Relaxed structures from a DFT study of one H2O molecule in organosilicate glass (SiCOH) with two methyl groups to three Si (modelled as Si27C18O45H54)

They can include metastable forms, forms that only their symmetry keeps from distorting, and reference structures, such as a clean host or a free molecule. Many lattices were held, and may come from another functional. Learned potentials proposed many of the starting structures, and made any amorphous part.

A cell of the film with one added H2O (18 C, 56 H, 46 O and 27 Si atoms), relaxed in r2SCAN+rVV10:
147
Lattice="12.0639 -0.3809 0.3076 -0.384 12.4813 -0.1706 0.303 -0.1637 11.7878" pbc="T T T"
O 5.482 1.643 0.347
Si 3.969 2.23 0.317
H 10.935 2.504 0.281
C 11.908 2.997 0.341
H 4.924 11.064 0.283
Si 6.73 0.614 0.378
H 6.65 10.666 0.393
H 0.514 2.715 0.595
O 8.889 8.955 0.627
O 11.669 11.835 0.646
Si 7.518 5.078 0.684
C 5.883 11.385 0.702
O 2.284 8.048 0.848
O 2.946 1.105 0.901
O 0.272 9.726 0.909
O 1.246 5.619 0.998
O 8.403 3.778 1.135
Si 11.803 4.656 1.126
O 8.169 6.46 1.187
O 7.834 1.169 1.44
O 3.896 3.457 1.384
O 6.076 4.934 1.397
Si 0.067 11.21 1.526
O 3.753 6.069 1.641
Si 2.261 6.668 1.678
Si 8.6 7.887 1.827
H 5.81 11.314 1.792
Si 4.609 4.753 2.002
Si 8.343 2.508 2.142
O 1.473 11.713 2.16
Si 2.596 0.68 2.435
H 10.937 7.396 2.356
O 11.098 4.612 2.596
O 7.326 8.517 2.648
O 9.844 2.29 2.743
C 10.043 7.657 2.926
O 11.008 10.821 2.984
O 1.543 1.753 3.072
H 4.839 1.36 3.18
O 1.805 6.919 3.206
H 4.229 12.092 3.203
O 7.374 2.848 3.406
C 4.121 0.584 3.469
H 10.263 8.576 3.469
Si 10.555 3.485 3.614
O 4.691 4.581 3.622
H 9.863 6.858 3.65
H 8.873 -0.008 4.075
O 5.806 6.893 4.066
Si 6.678 8.261 4.098
H 8.279 10.735 4.119
Si 0.646 1.97 4.416
O 3.036 8.952 4.391
H 3.89 0.745 4.525
O 11.758 2.887 4.49
Si 1.873 7.82 4.532
O 5.655 9.463 4.493
Si 10.604 11.385 4.46
C 8.785 11.618 4.52
O 9.385 4.091 4.582
Si 5.503 5.452 4.714
Si 7.868 3.495 4.827
O 0.441 8.5 4.769
O 11.773 0.287 4.953
O 6.873 4.733 5.168
O 7.86 8.121 5.178
Si 4.271 9.415 5.357
H 8.433 11.771 5.544
O 11.107 10.31 5.566
H 2.402 3.099 5.699
H 3.006 11.477 5.658
O 2.271 6.888 5.816
H 7.014 1.508 5.921
C 1.688 2.293 5.899
H 4.715 11.757 6.031
O 4.605 5.627 6.061
C 3.893 11.045 6.132
H 2.249 1.406 6.211
C 7.797 2.236 6.16
Si 11.549 8.873 6.155
H 8.74 1.691 6.261
O 10.228 7.945 6.358
O 4.422 8.245 6.509
Si 8.632 8.105 6.603
H 1.06 2.6 6.743
Si 3.649 6.809 6.691
H 7.528 2.689 7.117
H 8.256 5.758 7.18
H 3.681 10.917 7.198
O 8.358 9.546 7.304
H 1.224 10.206 7.27
H 5.386 4.486 7.417
C 0.405 9.494 7.425
C 8.04 6.721 7.655
H 6.958 6.798 7.814
H 0.838 8.556 7.787
O 5.793 4.077 8.198
H 5.808 11.284 8.182
H 12.037 6.061 8.278
H 6.548 4.644 8.402
C 3.358 6.442 8.461
H 11.829 9.511 8.527
H 5.604 9.55 8.49
H 8.954 2.422 8.641
H 3.028 5.408 8.601
H 8.539 6.758 8.627
H 10.641 1.88 8.697
Si 7.949 10.242 8.706
O 8.731 11.677 8.745
H 12.263 -0.362 8.84
C 6.128 10.454 8.819
H 2.605 7.107 8.895
H 10.952 4.857 8.976
H 0.621 5.157 9.002
H 4.287 6.561 9.029
C 11.844 5.463 9.175
C 9.724 1.993 9.285
H 1.252 12.09 9.315
C 0.67 0.118 9.518
H 0.865 1.18 9.7
H 3.662 1.691 9.771
H 2.126 10.19 9.762
H 5.819 10.683 9.841
H 4.509 3.229 9.942
O 8.453 9.296 9.941
Si 9.191 0.396 10.022
H 9.925 2.704 10.094
H 8.626 4.974 10.161
H 7.202 3.924 10.342
H 7.012 5.695 10.309
C 3.775 2.569 10.416
O 10.28 7.451 10.419
H 3.591 9.459 10.427
H 2.813 3.089 10.452
C 7.652 4.875 10.649
O 7.717 0.519 10.691
Si 11.574 6.493 10.677
O 0.793 7.817 10.698
C 2.646 9.944 10.693
O 10.867 10.003 10.717
H 0.54 3.312 10.803
Si 9.7 8.892 10.887
Si 11.249 11.57 10.985
O 10.253 -0.047 11.182
H 2.876 10.877 11.22
Si 1.619 8.795 11.703
O 11.279 5.536 11.965

A cell of the film with one added H2O (18 C, 56 H, 46 O and 27 Si atoms), relaxed in r2SCAN+rVV10:
147
Lattice="12.0639 -0.3809 0.3076 -0.384 12.4813 -0.1706 0.303 -0.1637 11.7878" pbc="T T T"
H 4.88 7.425 0.101
H 5.049 10.952 0.108
O 5.453 1.576 0.245
Si 3.954 2.193 0.234
Si 6.739 0.594 0.263
C 11.907 2.925 0.287
H 6.795 10.681 0.289
H 0.518 2.638 0.527
Si 7.514 5.018 0.591
O 8.899 8.909 0.571
C 5.964 11.341 0.566
O 11.601 11.768 0.58
O 2.905 1.074 0.778
O 2.246 7.996 0.848
O 0.236 9.667 0.831
O 1.249 5.541 0.965
O 8.423 3.77 1.137
Si 11.805 4.577 1.089
O 8.108 6.441 1.059
O 7.817 1.163 1.34
O 3.884 3.398 1.324
O 6.067 4.855 1.296
O 3.77 6.028 1.507
Si 0.03 11.148 1.451
Si 2.26 6.595 1.639
H 5.857 11.264 1.652
Si 8.579 7.829 1.755
Si 4.606 4.702 1.917
O 1.447 11.667 2.046
Si 8.341 2.466 2.096
Si 2.579 0.628 2.317
H 10.904 7.295 2.279
O 11.113 4.521 2.564
O 7.316 8.487 2.574
O 9.84 2.211 2.688
C 10.013 7.554 2.854
O 10.994 10.75 2.931
O 1.549 1.703 2.984
H 4.23 12.017 3.009
H 4.835 1.292 3.052
O 1.874 6.793 3.192
C 4.123 0.503 3.318
O 7.378 2.759 3.378
H 10.24 8.463 3.412
O 4.671 4.565 3.536
Si 10.558 3.39 3.573
H 9.825 6.746 3.566
O 5.723 6.906 3.944
Si 6.653 8.233 4.022
H 8.922 -0.018 4.082
H 8.267 10.739 4.182
O 3.046 8.885 4.328
H 3.905 0.621 4.382
Si 0.682 1.892 4.353
O 5.661 9.457 4.435
Si 10.634 11.309 4.42
O 11.75 2.78 4.452
O 9.396 3.999 4.547
Si 1.9 7.738 4.494
C 8.827 11.61 4.535
Si 5.483 5.459 4.618
O 0.452 8.403 4.684
Si 7.843 3.503 4.761
O 11.861 0.179 4.911
O 6.911 4.807 4.973
O 7.824 8.028 5.104
Si 4.271 9.377 5.296
O 11.116 10.207 5.505
H 2.427 3.08 5.593
H 2.957 11.413 5.56
H 8.529 11.801 5.571
C 1.749 2.247 5.809
O 2.288 6.853 5.811
H 4.658 11.737 5.943
O 4.626 5.606 5.98
C 3.849 11.008 6.047
H 2.349 1.38 6.103
H 6.661 1.867 6.104
Si 11.544 8.757 6.073
C 7.623 2.384 6.2
O 10.216 7.834 6.236
H 8.408 1.626 6.272
Si 8.621 7.966 6.518
O 4.442 8.22 6.452
H 1.131 2.53 6.668
Si 3.693 6.77 6.652
H 7.597 2.959 7.13
H 8.416 5.605 7.115
H 3.629 10.888 7.112
H 1.194 10.088 7.215
O 8.358 9.391 7.259
C 0.383 9.363 7.356
C 8.084 6.551 7.552
H 6.996 6.508 7.669
H 0.829 8.428 7.708
H 5.758 10.946 7.929
H 12.032 5.975 8.244
H 10.661 1.627 8.44
C 3.439 6.397 8.425
H 0.237 -0.095 8.46
H 9.034 2.32 8.481
H 8.532 6.644 8.546
H 11.797 9.362 8.457
H 3.134 5.355 8.56
H 5.582 9.318 8.608
Si 7.91 10.095 8.643
C 6.089 10.28 8.73
O 8.657 11.551 8.669
H 2.669 7.037 8.869
H 10.993 4.739 8.955
H 0.668 5.101 8.969
H 4.364 6.557 8.992
C 9.8 1.833 9.085
C 11.864 5.376 9.145
H 1.258 12.013 9.304
C 0.671 0.034 9.458
H 0.85 1.102 9.622
H 3.772 1.772 9.627
H 2.199 10.076 9.701
H 5.772 10.717 9.68
Si 9.177 0.305 9.895
H 10.118 2.54 9.859
O 8.42 9.185 9.905
H 4.55 3.327 9.969
H 8.652 4.832 10.073
H 7.007 5.492 10.167
C 3.812 2.606 10.335
H 2.835 3.098 10.343
H 7.279 3.733 10.285
O 10.284 7.366 10.376
H 3.626 9.344 10.458
O 7.719 0.549 10.573
C 7.677 4.719 10.556
Si 11.58 6.412 10.639
O 10.853 9.925 10.621
H 0.527 3.251 10.745
O 0.8 7.735 10.656
C 2.675 9.851 10.661
Si 9.698 8.808 10.824
Si 11.22 11.492 10.902
O 10.216 -0.139 11.076
O 5.588 7.575 11.065
H 2.888 10.794 11.175
H 6.355 8.1 11.333
Si 1.611 8.729 11.657
O 11.282 5.465 11.937
H 11.235 2.271 12.023

A cell of the film (18 C, 54 H, 45 O and 27 Si atoms), relaxed in r2SCAN+rVV10:
144
Lattice="12.0639 -0.3809 0.3076 -0.384 12.4813 -0.1706 0.303 -0.1637 11.7878" pbc="T T T"
H 4.947 11.102 0.221
Si 6.744 0.658 0.316
O 5.475 1.663 0.265
Si 3.965 2.247 0.294
H 10.911 2.489 0.279
C 11.887 2.976 0.344
H 6.675 10.704 0.283
H 0.486 2.691 0.6
O 8.867 8.98 0.603
C 5.915 11.418 0.62
O 11.64 11.806 0.63
Si 7.494 5.072 0.651
O 2.942 1.094 0.819
O 2.268 8.024 0.843
O 0.25 9.697 0.888
O 1.235 5.595 0.986
Si 11.788 4.636 1.132
O 8.078 6.503 1.103
O 8.419 3.829 1.181
O 7.815 1.222 1.404
O 3.886 3.415 1.422
O 6.054 4.888 1.359
Si 0.059 11.182 1.502
O 3.742 6.036 1.609
Si 2.253 6.64 1.667
H 5.871 11.331 1.711
Si 8.539 7.902 1.786
Si 4.601 4.732 2.002
Si 8.344 2.529 2.149
O 1.485 11.689 2.089
H 10.866 7.366 2.319
Si 2.606 0.655 2.358
O 11.108 4.59 2.614
O 7.28 8.555 2.612
O 9.846 2.276 2.733
C 9.973 7.631 2.889
O 1.559 1.726 3.009
O 11.029 10.801 2.987
H 4.863 1.318 3.098
H 4.237 12.048 3.102
O 1.817 6.883 3.202
C 4.14 0.544 3.376
O 7.391 2.83 3.436
H 10.201 8.541 3.444
Si 10.572 3.449 3.622
O 4.698 4.589 3.62
H 9.782 6.827 3.605
O 5.73 6.946 4.008
H 8.945 0.04 4.1
Si 6.626 8.296 4.061
H 8.293 10.793 4.183
H 3.911 0.695 4.434
Si 0.704 1.941 4.38
O 2.998 8.95 4.383
O 11.781 2.834 4.476
Si 1.863 7.789 4.525
O 5.614 9.504 4.472
Si 10.65 11.368 4.468
O 9.419 4.042 4.617
C 8.841 11.665 4.553
Si 5.502 5.502 4.69
O 0.412 8.437 4.75
Si 7.864 3.553 4.828
O 11.872 0.239 4.964
O 6.933 4.858 5.059
O 7.805 8.127 5.142
Si 4.232 9.432 5.341
H 2.488 3.111 5.588
O 11.121 10.272 5.564
H 2.939 11.479 5.634
H 8.52 11.846 5.584
C 1.788 2.302 5.825
O 2.276 6.873 5.814
O 4.636 5.66 6.047
H 4.648 11.785 5.992
H 2.365 1.425 6.135
H 6.699 1.872 6.135
Si 11.523 8.815 6.136
C 3.834 11.064 6.106
H 8.448 1.673 6.328
C 7.645 2.412 6.252
O 10.181 7.915 6.306
O 4.399 8.273 6.5
Si 8.585 8.079 6.563
H 1.182 2.62 6.68
Si 3.666 6.814 6.678
H 7.59 2.975 7.188
H 8.316 5.73 7.187
H 3.631 10.942 7.174
O 8.333 9.523 7.271
H 1.191 10.125 7.268
C 0.373 9.409 7.414
C 8.012 6.689 7.615
H 6.922 6.678 7.723
H 0.809 8.468 7.761
H 5.793 11.228 8.1
H 12.022 6.02 8.291
C 3.372 6.435 8.447
H 0.247 -0.026 8.514
H 9.097 2.387 8.523
H 11.797 9.415 8.52
H 5.586 9.518 8.51
H 10.75 1.767 8.636
H 3.015 5.407 8.566
H 8.459 6.78 8.61
Si 7.932 10.219 8.674
O 8.708 11.658 8.71
C 6.112 10.438 8.787
H 2.635 7.106 8.899
H 10.916 4.831 8.978
H 0.582 5.109 9.02
H 4.306 6.528 9.013
C 9.827 1.941 9.199
C 11.813 5.425 9.186
H 1.274 12.059 9.34
C 0.69 0.085 9.511
H 0.878 1.149 9.688
H 3.726 1.883 9.692
H 2.126 10.131 9.733
H 5.802 10.727 9.793
O 8.444 9.278 9.908
Si 9.213 0.388 9.967
H 10.044 2.667 9.989
H 4.529 3.421 10.05
H 8.616 4.911 10.125
H 6.966 5.534 10.214
H 7.265 3.785 10.34
C 3.791 2.7 10.418
O 10.258 7.427 10.426
H 3.585 9.418 10.43
H 2.82 3.203 10.46
O 7.747 0.597 10.636
C 7.646 4.776 10.614
Si 11.548 6.464 10.683
O 0.777 7.778 10.692
C 2.634 9.902 10.675
O 10.862 9.977 10.68
H 0.523 3.292 10.807
Si 9.684 8.878 10.864
Si 11.244 11.541 10.958
O 10.249 -0.074 11.143
H 2.854 10.844 11.191
Si 1.603 8.762 11.69
O 11.255 5.516 11.981
